Relaxed crystal structures

La3SiO2N3 (Fmm2), relaxed in HSE06:
{"group": "Fmm2", "cell": {"a": 9.671, "b": 11.088, "c": 9.523}, "sites": [["La", "4a", 0, 0, 0], ["La", "4a", 0, 0, 0.3447], ["La", "8b", 0.25, 0.25, 0.4161], ["La", "8d", 0.1784, 0, 0.6772], ["Si", "8c", 0, 0.2478, 0.1803], ["O", "8c", 0, 0.1539, 0.5406], ["O", "8d", 0.2424, 0, 0.4274], ["N", "8c", 0, 0.1508, 0.8175], ["N", "16e", 0.1405, 0.1511, 0.179]]}

K2Ca3Si3O10 (P-1), relaxed in HSE06:
{"group": "P-1", "cell": {"a": 5.673, "b": 7.42, "c": 11.999, "alpha": 85.32, "beta": 80.22, "gamma": 88.06}, "sites": [["K", "2i", 0.165, 0.433, 0.3446], ["K", "2i", 0.2787, 0.5398, 0.8779], ["Ca", "2i", 0.1617, 0.9653, 0.3601], ["Ca", "2i", 0.2049, 0.7455, 0.1221], ["Ca", "2i", 0.2768, 0.0059, 0.8368], ["Si", "2i", 0.2489, 0.2275, 0.0777], ["Si", "2i", 0.3452, 0.3211, 0.6522], ["Si", "2i", 0.3683, 0.7552, 0.5889], ["O", "2i", 0.0889, 0.2407, 0.7064], ["O", "2i", 0.1203, 0.2141, 0.966], ["O", "2i", 0.1276, 0.8351, 0.5494], ["O", "2i", 0.126, 0.0709, 0.1734], ["O", "2i", 0.211, 0.4321, 0.1203], ["O", "2i", 0.3212, 0.5442, 0.6463], ["O", "2i", 0.4199, 0.2678, 0.5215], ["O", "2i", 0.4783, 0.8621, 0.6776], ["O", "2i", 0.4563, 0.7471, 0.2706], ["O", "2i", 0.4627, 0.8132, 0.9568]]}

Na8Al6Si6O25 (R3), relaxed in HSE06:
{"group": "R3", "cell": {"a": 12.579, "c": 15.258}, "sites": [["Na", "3a", 0, 0, 0], ["Na", "3a", 0, 0, 0.3067], ["Na", "9b", 0.0735, 0.5357, 0.3621], ["Na", "9b", 0.1045, 0.8954, 0.1757], ["Al", "9b", -0.0014, 0.7505, 0.878], ["Al", "9b", 0.087, 0.4194, 0.0446], ["Si", "9b", -0.0001, 0.2496, 0.879], ["Si", "9b", 0.001, 0.752, 0.3758], ["O", "3a", 0, 0, 0.1539], ["O", "9b", 0.0012, 0.7119, 0.2747], ["O", "9b", 0.0423, 0.3722, 0.9366], ["O", "9b", 0.05, 0.678, 0.4354], ["O", "9b", 0.0495, 0.3764, 0.4438], ["O", "9b", 0.0893, 0.8999, 0.3799], ["O", "9b", 0.0929, 0.1959, 0.8847], ["O", "9b", 0.1844, 0.8022, 0.0759], ["O", "9b", 0.1891, 0.3893, 0.5821]]}

Na8Al6Si6O25 (P23), relaxed in HSE06:
{"group": "P23", "cell": {"a": 8.913}, "sites": [["Na", "4e", 0.1441, 0.1441, 0.1441], ["Na", "4e", 0.7055, 0.7055, 0.7055], ["Al", "6g", 0.2492, 0, 0.5], ["Si", "6h", 0.2497, 0.5, 0], ["O", "1a", 0, 0, 0], ["O", "12j", 0.1396, 0.15, 0.44], ["O", "12j", 0.6484, 0.6384, 0.9391]]}

CaSi7N10 (Pc), relaxed in HSE06:
{"group": "Pc", "cell": {"a": 6.807, "b": 6.755, "c": 9.599, "beta": 105.47}, "sites": [["Ca", "2a", -0.001, 0.0065, -0.0023], ["Si", "2a", 0.0595, 0.3734, 0.3115], ["Si", "2a", 0.2463, 0.3694, 0.6301], ["Si", "2a", 0.3695, 0.0238, 0.2949], ["Si", "2a", 0.4258, 0.3711, 0.9336], ["Si", "2a", 0.5557, 0.025, 0.6043], ["Si", "2a", 0.6133, 0.3792, 0.2379], ["Si", "2a", 0.7991, 0.3961, 0.5471], ["N", "2a", 0.0246, 0.3766, 0.4899], ["N", "2a", 0.1556, 0.1498, 0.2884], ["N", "2a", 0.2085, 0.4221, 0.7975], ["N", "2a", 0.3406, 0.134, 0.6451], ["N", "2a", 0.4138, 0.4619, 0.0979], ["N", "2a", 0.4555, 0.1183, 0.9497], ["N", "2a", 0.5852, 0.13, 0.2547], ["N", "2a", 0.6236, 0.4981, 0.397], ["N", "2a", 0.7514, 0.1637, 0.5917], ["N", "2a", 0.8314, 0.4235, 0.1834]]}
